Relaxed structures from a DFT study of Ni on Ge's site at the 90° Shockley partial in Ge (Fd-3m)

They can include metastable forms and reference structures, such as a clean host or a free molecule. Learned potentials proposed many of the starting structures, and made any amorphous part.

The defect in the dipole's cell (Ge575Ni, charge +2), relaxed in r2SCAN:
576
Lattice="19.6782 -19.7375 0.0104 21.9969 19.7375 -0.0297 0 0 16.0607" pbc="T T T"
Ge 20.497 -16.856 0.031
Ge 22.783 -16.024 0.022
Ge 15.724 -13.564 0.024
Ge 22.686 -13.563 0.011
Ge 18.044 -12.74 0.019
Ge 24.967 -12.703 0.001
Ge 11.012 -10.295 0.023
Ge 18.012 -10.27 0.011
Ge 20.334 -9.454 0.002
Ge 20.367 -6.987 -0.001
Ge 15.731 -6.157 -0.001
Ge 8.615 -6.147 0.016
Ge 8.528 -3.67 0.006
Ge 15.836 -3.686 -0.002
Ge 36.258 -3.729 0.04
Ge 3.824 -2.882 0.035
Ge 18.539 -0.421 -0.001
Ge 35.509 2.847 0.029
Ge 7.674 2.916 -0.002
Ge 21.169 2.873 -0.011
Ge 14.365 3.022 0.009
Ge 37.822 3.706 0.011
Ge 16.666 3.772 -0.007
Ge 30.674 6.06 0.027
Ge 16.723 6.212 -0.002
Ge 23.623 6.161 -0.009
Ge 33.007 6.937 0.005
Ge 19.03 7.012 -0.009
Ge 25.966 6.964 -0.007
Ge 25.991 9.437 -0.002
Ge 19.045 9.465 0.003
Ge 28.324 10.249 0.013
Ge 14.445 10.279 0.011
Ge 21.352 10.283 -0.005
Ge 14.405 12.722 0.042
Ge 21.309 12.746 0.003
Ge 28.294 12.731 0.004
Ge 16.688 13.558 0.018
Ge 23.618 13.56 0
Ge 23.513 16.025 0.006
Ge 18.852 16.852 0.025
Ge 31.756 -2.727 0.077
Ge 3.485 -0.417 0.098
Ge 38.183 -0.428 0.067
Ge 1.119 0.412 0.058
Ge 7.952 0.447 0.081
Ge 35.81 0.38 0.084
Ge 30.677 3.545 0.053
Ge 13.933 0.643 0.269
Ni 31.135 -0.492 0.476
Ge 11.61 0.649 1.303
Ge 29.135 -0.632 1.793
Ge 11.047 3.002 1.838
Ge 12.198 -6.084 1.947
Ge 12.234 -3.579 1.877
Ge 24.392 0.396 1.896
Ge 8.716 7.068 1.93
Ge 17.036 -16.844 2.046
Ge 19.336 -16.016 2.038
Ge 19.225 -13.556 2.025
Ge 26.121 -13.526 1.996
Ge 14.531 -12.761 2.034
Ge 21.529 -12.738 2.016
Ge 14.513 -10.274 2.018
Ge 21.491 -10.278 2.008
Ge 28.372 -10.244 1.969
Ge 23.794 -9.453 2.002
Ge 30.688 -9.486 1.986
Ge 9.843 -9.44 2.033
Ge 16.847 -9.449 2.021
Ge 30.666 -7.063 1.984
Ge 16.878 -6.971 2.02
Ge 23.821 -7.001 1.995
Ge 9.845 -6.929 2.019
Ge 19.222 -6.163 2.008
Ge 26.128 -6.199 1.98
Ge 32.92 -6.172 2.036
Ge 26.21 -3.756 1.975
Ge 5.03 -3.692 2.046
Ge 19.334 -3.693 2.01
Ge 28.517 -2.999 1.979
Ge 21.684 -2.872 1.988
Ge 14.679 -2.815 1.982
Ge 22.005 -0.417 1.969
Ge 17.5 0.426 2.027
Ge 39.35 0.428 2.027
Ge 4.262 2.886 2.023
Ge 17.727 2.887 2.005
Ge 24.69 2.854 1.973
Ge 27.088 3.626 1.961
Ge 34.261 3.619 2.032
Ge 20.05 3.706 1.996
Ge 6.511 3.766 1.982
Ge 13.277 3.9 1.989
Ge 27.147 6.112 1.984
Ge 34.197 6.112 2.016
Ge 20.153 6.168 1.999
Ge 13.3 6.307 2.001
Ge 29.508 6.904 2.037
Ge 22.474 6.991 1.995
Ge 15.606 7.05 2.002
Ge 29.517 9.414 2.018
Ge 15.602 9.485 2.013
Ge 22.504 9.457 2.004
Ge 17.899 10.294 2.007
Ge 24.827 10.273 2.002
Ge 17.851 12.743 2.015
Ge 24.796 12.744 2.009
Ge 20.144 13.563 2.011
Ge 27.118 13.573 2.011
Ge 20.031 16.019 2.015
Ge 22.319 16.848 2.01
Ge 22 19.313 2.023
Ge 32.849 -3.702 2.067
Ge 35.121 -2.899 2.058
Ge 7.354 -2.83 2.05
Ge 34.621 -0.473 2.099
Ge 15.184 -0.383 2.08
Ge 4.664 0.431 2.103
Ge 31.908 2.716 2.075
Ge 7.079 -0.359 2.204
Ge 32.09 0.204 2.427
Ge 11.742 -0.357 3.607
Ge 27.901 0.322 3.755
Ge 11.13 -2.766 3.911
Ge 25.509 -0.435 3.886
Ge 9.892 3.852 3.86
Ge 9.872 6.278 3.915
Ge 20.505 -16.849 4.048
Ge 22.789 -16.015 4.041
Ge 15.742 -13.556 4.039
Ge 22.684 -13.56 4.026
Ge 18.059 -12.735 4.034
Ge 24.974 -12.733 4.014
Ge 11.01 -10.296 4.039
Ge 18.025 -10.268 4.025
Ge 24.933 -10.286 4.007
Ge 20.344 -9.452 4.016
Ge 27.227 -9.47 3.987
Ge 13.338 -9.422 4.017
Ge 20.379 -6.987 4.011
Ge 27.23 -7.042 3.994
Ge 13.351 -6.919 3.991
Ge 29.541 -6.31 3.999
Ge 22.7 -6.161 4
Ge 8.683 -6.059 4.037
Ge 15.713 -6.126 4.025
Ge 29.562 -3.91 3.991
Ge 22.814 -3.698 3.992
Ge 36.288 -3.732 4.048
Ge 15.791 -3.644 4.03
Ge 8.668 -3.536 4.03
Ge 3.797 -2.89 4.044
Ge 18.186 -2.858 4.016
Ge 25.141 -2.881 3.971
Ge 38.247 -0.419 4.023
Ge 1.135 0.421 4.04
Ge 20.896 0.416 4.006
Ge 35.89 0.416 4.003
Ge 28.244 2.774 3.974
Ge 14.299 2.911 3.974
Ge 21.183 2.874 3.998
Ge 35.531 2.873 4.035
Ge 7.623 3.017 4.016
Ge 16.61 3.719 4.004
Ge 23.535 3.69 3.978
Ge 37.842 3.718 4.025
Ge 16.7 6.177 4.007
Ge 23.635 6.162 3.995
Ge 33.012 6.935 4.027
Ge 19.011 6.99 4.003
Ge 25.981 6.967 3.987
Ge 12.161 7.077 4.003
Ge 19.035 9.446 4.008
Ge 12.148 9.498 4.006
Ge 26.01 9.451 4.003
Ge 14.447 10.299 4.008
Ge 21.342 10.272 4.01
Ge 28.347 10.286 4.014
Ge 14.413 12.741 4.025
Ge 21.301 12.734 4.017
Ge 28.34 12.785 4.012
Ge 16.701 13.557 4.022
Ge 23.608 13.552 4.014
Ge 23.494 16.014 4.016
Ge 18.878 16.856 4.021
Ge 3.465 -0.424 4.053
Ge 18.518 -0.403 4.072
Ge 14.039 0.448 4.058
Ge 30.691 3.497 4.092
Ge 30.682 6.03 4.054
Ge 31.789 -3.001 4.172
Ge 8.043 0.627 4.307
Ge 31.356 -0.637 4.725
Ge 10.357 0.635 5.344
Ge 28.996 -0.626 5.697
Ge 24.411 0.405 5.923
Ge 10.925 2.978 5.869
Ge 19.225 -13.558 6.047
Ge 26.119 -13.513 6.037
Ge 14.557 -12.732 6.045
Ge 21.53 -12.739 6.036
Ge 14.527 -10.255 6.023
Ge 21.491 -10.277 6.028
Ge 28.381 -10.261 5.991
Ge 23.795 -9.454 6.013
Ge 30.683 -9.462 6.025
Ge 9.839 -9.443 6.045
Ge 16.859 -9.441 6.029
Ge 16.89 -6.971 6.021
Ge 23.819 -7 6.011
Ge 30.678 -7.042 6.029
Ge 9.842 -6.938 6.042
Ge 19.231 -6.162 6.015
Ge 26.126 -6.194 5.997
Ge 12.19 -6.089 6.014
Ge 26.202 -3.751 5.989
Ge 5.011 -3.714 6.042
Ge 19.348 -3.697 6.01
Ge 12.219 -3.586 5.987
Ge 28.51 -3.002 5.971
Ge 21.697 -2.869 5.996
Ge 7.315 -2.824 6.028
Ge 22.048 -0.418 5.984
Ge 39.384 0.425 6.028
Ge 4.265 2.898 6.04
Ge 17.713 2.883 6.015
Ge 24.676 2.864 5.985
Ge 27.057 3.649 5.964
Ge 13.236 3.744 5.989
Ge 20.047 3.699 6
Ge 6.52 3.787 6.046
Ge 27.135 6.129 5.995
Ge 13.268 6.191 5.996
Ge 20.15 6.166 6.01
Ge 34.236 6.152 6.035
Ge 29.489 6.931 6.027
Ge 8.731 7.043 5.95
Ge 15.569 7.012 6.007
Ge 22.476 6.98 6.003
Ge 22.502 9.448 6.015
Ge 29.509 9.43 6.02
Ge 15.583 9.461 6.017
Ge 17.89 10.263 6.013
Ge 24.827 10.259 6.011
Ge 17.853 12.711 6.017
Ge 24.789 12.731 6.018
Ge 20.142 13.558 6.023
Ge 27.109 13.554 6.019
Ge 20.039 16.018 6.029
Ge 22.33 16.849 6.028
Ge 22.052 19.322 6.032
Ge 17.029 -16.849 6.069
Ge 19.331 -16.022 6.06
Ge 32.976 -6.253 6.075
Ge 32.951 -3.834 6.129
Ge 35.17 -2.902 6.06
Ge 14.633 -2.812 6.061
Ge 6.796 -0.385 6.139
Ge 34.955 -0.428 6.06
Ge 4.49 0.427 6.09
Ge 17.33 0.435 6.079
Ge 32.018 2.78 6.14
Ge 34.327 3.679 6.06
Ge 14.903 -0.345 6.195
Ge 32.673 0.381 6.48
Ge 10.224 -0.392 7.627
Ge 27.964 0.342 7.788
Ge 10.85 -2.805 7.921
Ge 25.542 -0.431 7.915
Ge 9.892 3.836 7.91
Ge 22.69 -13.558 8.045
Ge 24.971 -12.697 8.035
Ge 18.017 -10.265 8.043
Ge 24.943 -10.25 8.026
Ge 13.343 -9.451 8.032
Ge 20.338 -9.448 8.034
Ge 27.245 -9.435 7.995
Ge 13.376 -6.963 8.004
Ge 20.371 -6.982 8.029
Ge 27.266 -6.992 8.006
Ge 15.729 -6.156 8.029
Ge 22.694 -6.161 8.017
Ge 29.573 -6.191 8.025
Ge 8.611 -6.147 8.047
Ge 36.314 -3.788 8.038
Ge 8.524 -3.67 8.037
Ge 15.835 -3.685 8.026
Ge 22.81 -3.695 8.011
Ge 29.611 -3.744 8.027
Ge 18.207 -2.873 8.015
Ge 25.143 -2.875 7.992
Ge 18.547 -0.419 8.014
Ge 20.892 0.416 7.974
Ge 28.226 2.807 7.961
Ge 7.672 2.914 8.03
Ge 21.173 2.874 8.009
Ge 14.366 3.021 8.037
Ge 23.524 3.691 7.994
Ge 16.666 3.779 8.019
Ge 30.659 6.085 8.037
Ge 16.721 6.223 8.022
Ge 23.625 6.158 8.012
Ge 9.864 6.258 7.96
Ge 33.002 6.94 8.034
Ge 12.165 7.034 7.999
Ge 19.031 7.014 8.018
Ge 25.969 6.956 8.007
Ge 25.99 9.431 8.021
Ge 12.157 9.454 8.003
Ge 19.044 9.466 8.028
Ge 28.325 10.241 8.035
Ge 14.457 10.258 8.039
Ge 21.352 10.281 8.024
Ge 21.308 12.743 8.033
Ge 28.292 12.726 8.031
Ge 16.716 13.514 8.026
Ge 23.618 13.558 8.031
Ge 23.51 16.023 8.038
Ge 18.89 16.837 8.042
Ge 20.503 -16.853 8.071
Ge 22.787 -16.021 8.058
Ge 15.734 -13.559 8.059
Ge 18.051 -12.734 8.054
Ge 11.008 -10.294 8.056
Ge 3.822 -2.885 8.067
Ge 3.489 -0.418 8.142
Ge 38.345 -0.43 8.055
Ge 1.127 0.413 8.113
Ge 7.944 0.444 8.114
Ge 36.048 0.387 8.052
Ge 35.529 2.827 8.074
Ge 30.632 3.586 8.053
Ge 37.83 3.713 8.056
Ge 14.43 12.687 8.072
Ge 31.918 -2.979 8.167
Ge 13.935 0.643 8.297
Ge 32.502 -0.649 8.728
Ge 11.613 0.646 9.332
Ge 12.235 -3.579 9.907
Ge 34.771 -0.636 9.854
Ge 28.799 -0.451 9.928
Ge 24.343 0.406 9.921
Ge 11.049 2.999 9.868
Ge 26.12 -13.531 10.027
Ge 21.528 -12.737 10.049
Ge 14.497 -10.298 10.048
Ge 21.493 -10.274 10.039
Ge 28.371 -10.254 10
Ge 30.686 -9.5 10.015
Ge 23.797 -9.443 10.032
Ge 30.675 -7.082 10.017
Ge 16.87 -6.982 10.049
Ge 23.826 -6.987 10.025
Ge 9.843 -6.929 10.05
Ge 19.213 -6.168 10.036
Ge 26.135 -6.172 10.011
Ge 12.197 -6.085 9.978
Ge 19.325 -3.697 10.035
Ge 26.23 -3.716 10.006
Ge 21.672 -2.873 10.012
Ge 28.54 -2.915 10.036
Ge 14.681 -2.813 10.012
Ge 21.975 -0.416 9.991
Ge 17.512 0.429 10.049
Ge 17.732 2.891 10.031
Ge 24.669 2.859 10
Ge 27.059 3.641 9.99
Ge 20.057 3.706 10.023
Ge 6.51 3.762 10.015
Ge 13.28 3.896 10.019
Ge 27.136 6.122 10.014
Ge 34.157 6.051 10.038
Ge 20.154 6.17 10.03
Ge 13.303 6.3 10.03
Ge 15.61 7.047 10.037
Ge 22.479 6.986 10.023
Ge 8.714 7.06 9.96
Ge 29.512 9.416 10.048
Ge 22.503 9.454 10.035
Ge 17.903 10.287 10.04
Ge 24.829 10.266 10.032
Ge 24.793 12.739 10.042
Ge 20.147 13.558 10.047
Ge 27.116 13.567 10.042
Ge 22.32 16.844 10.049
Ge 17.034 -16.857 10.086
Ge 19.332 -16.02 10.076
Ge 19.224 -13.559 10.06
Ge 14.499 -12.795 10.062
Ge 16.834 -9.463 10.051
Ge 9.839 -9.44 10.064
Ge 32.963 -6.289 10.113
Ge 5.026 -3.697 10.081
Ge 35.21 -3.026 10.067
Ge 7.35 -2.833 10.084
Ge 15.194 -0.382 10.106
Ge 4.656 0.427 10.148
Ge 39.338 0.413 10.101
Ge 31.707 2.77 10.134
Ge 4.262 2.883 10.058
Ge 34.168 3.531 10.057
Ge 29.498 6.908 10.065
Ge 15.606 9.479 10.053
Ge 17.855 12.733 10.052
Ge 20.034 16.013 10.054
Ge 21.993 19.309 10.081
Ge 32.946 -3.874 10.165
Ge 7.074 -0.361 10.242
Ge 31.08 0.368 10.386
Ge 11.75 -0.357 11.636
Ge 11.132 -2.766 11.942
Ge 27.645 0.38 11.897
Ge 9.893 3.847 11.89
Ge 9.873 6.272 11.945
Ge 24.97 -12.737 12.043
Ge 24.928 -10.29 12.036
Ge 20.33 -9.465 12.045
Ge 27.222 -9.476 12.012
Ge 13.33 -9.433 12.046
Ge 20.365 -6.999 12.039
Ge 27.221 -7.048 12.016
Ge 13.348 -6.927 12.02
Ge 29.53 -6.317 12.014
Ge 22.683 -6.171 12.028
Ge 29.558 -3.913 12.017
Ge 22.789 -3.709 12.018
Ge 18.183 -2.859 12.046
Ge 25.105 -2.888 11.999
Ge 25.342 -0.429 11.968
Ge 38.103 -0.44 12.047
Ge 35.663 0.331 12.001
Ge 20.892 0.416 12.045
Ge 28.164 2.805 12.036
Ge 35.463 2.809 12.049
Ge 14.303 2.91 12.004
Ge 21.182 2.875 12.033
Ge 7.625 3.013 12.047
Ge 16.615 3.717 12.036
Ge 23.535 3.69 12.019
Ge 37.788 3.675 12.046
Ge 16.703 6.174 12.043
Ge 23.635 6.162 12.03
Ge 19.014 6.992 12.038
Ge 25.982 6.966 12.028
Ge 12.163 7.064 12.032
Ge 26.009 9.45 12.038
Ge 12.151 9.481 12.032
Ge 19.033 9.451 12.05
Ge 21.342 10.271 12.045
Ge 28.347 10.281 12.049
Ge 28.34 12.782 12.045
Ge 23.605 13.549 12.049
Ge 20.502 -16.855 12.083
Ge 22.786 -16.02 12.073
Ge 15.712 -13.592 12.066
Ge 22.68 -13.564 12.056
Ge 18.034 -12.758 12.063
Ge 11.003 -10.309 12.067
Ge 18.01 -10.288 12.054
Ge 8.683 -6.06 12.069
Ge 15.709 -6.131 12.054
Ge 36.303 -3.767 12.11
Ge 15.79 -3.647 12.06
Ge 8.669 -3.537 12.061
Ge 3.792 -2.893 12.081
Ge 3.45 -0.428 12.1
Ge 18.516 -0.403 12.105
Ge 1.11 0.413 12.1
Ge 14.048 0.447 12.087
Ge 30.646 6.059 12.111
Ge 32.992 6.915 12.053
Ge 14.455 10.265 12.07
Ge 14.425 12.695 12.11
Ge 21.297 12.734 12.056
Ge 16.703 13.531 12.071
Ge 23.488 16.012 12.056
Ge 18.873 16.851 12.063
Ge 31.783 -3.007 12.159
Ge 30.602 3.547 12.181
Ge 8.05 0.624 12.338
Ge 31.222 -0.648 12.638
Ge 10.365 0.635 13.373
Ge 28.908 -0.668 13.673
Ge 10.928 2.979 13.9
Ge 28.377 -10.265 14.016
Ge 23.782 -9.468 14.041
Ge 30.682 -9.478 14.043
Ge 30.669 -7.059 14.041
Ge 23.8 -7.017 14.037
Ge 19.222 -6.171 14.045
Ge 26.101 -6.216 14.018
Ge 12.191 -6.091 14.043
Ge 26.156 -3.779 14.006
Ge 19.339 -3.705 14.042
Ge 12.222 -3.588 14.016
Ge 28.45 -3.04 13.983
Ge 21.686 -2.876 14.031
Ge 22.01 -0.423 14.05
Ge 24.354 0.411 14.022
Ge 17.715 2.88 14.049
Ge 24.663 2.868 14.042
Ge 13.239 3.743 14.021
Ge 20.048 3.698 14.037
Ge 27.043 3.66 14.049
Ge 27.129 6.136 14.05
Ge 13.27 6.19 14.029
Ge 20.151 6.164 14.045
Ge 8.73 7.039 13.978
Ge 15.574 7 14.05
Ge 22.477 6.98 14.038
Ge 22.503 9.448 14.049
Ge 24.827 10.259 14.046
Ge 17.001 -16.866 14.088
Ge 19.309 -16.037 14.083
Ge 19.21 -13.573 14.073
Ge 26.118 -13.516 14.065
Ge 14.526 -12.768 14.07
Ge 21.516 -12.752 14.064
Ge 14.51 -10.281 14.051
Ge 21.479 -10.291 14.056
Ge 16.845 -9.459 14.057
Ge 9.84 -9.447 14.075
Ge 16.881 -6.984 14.051
Ge 9.844 -6.941 14.071
Ge 32.942 -6.216 14.118
Ge 5.014 -3.715 14.073
Ge 35.12 -2.92 14.092
Ge 7.318 -2.825 14.059
Ge 14.635 -2.813 14.093
Ge 34.724 -0.476 14.136
Ge 4.499 0.426 14.118
Ge 17.333 0.433 14.115
Ge 39.249 0.398 14.072
Ge 4.267 2.896 14.069
Ge 34.259 3.606 14.078
Ge 6.522 3.785 14.075
Ge 34.196 6.102 14.059
Ge 29.482 6.94 14.092
Ge 15.587 9.445 14.07
Ge 29.506 9.435 14.067
Ge 17.887 10.27 14.06
Ge 17.844 12.722 14.077
Ge 24.79 12.731 14.051
Ge 20.133 13.564 14.064
Ge 27.111 13.554 14.051
Ge 20.025 16.027 14.076
Ge 22.316 16.85 14.068
Ge 21.969 19.315 14.074
Ge 32.864 -3.77 14.193
Ge 6.803 -0.386 14.169
Ge 14.905 -0.345 14.228
Ge 31.937 2.668 14.172
Ge 32.367 0.157 14.619
Ge 10.23 -0.391 15.654
Ge 28.059 0.288 15.83
Ge 10.853 -2.805 15.95
Ge 9.893 3.84 15.939
Ge 27.237 -9.448 16.021
Ge 13.377 -6.964 16.033
Ge 27.246 -7.009 16.026
Ge 22.691 -6.168 16.047
Ge 29.558 -6.238 16.032
Ge 29.571 -3.806 16.015
Ge 22.804 -3.702 16.043
Ge 25.137 -2.89 16.023
Ge 25.583 -0.451 15.959
Ge 20.878 0.417 16.034
Ge 28.266 2.772 16.012
Ge 23.519 3.696 16.044
Ge 9.864 6.263 15.99
Ge 12.164 7.039 16.029
Ge 12.152 9.462 16.034
Ge 24.935 -10.259 16.053
Ge 13.346 -9.452 16.061
Ge 18.209 -2.875 16.051
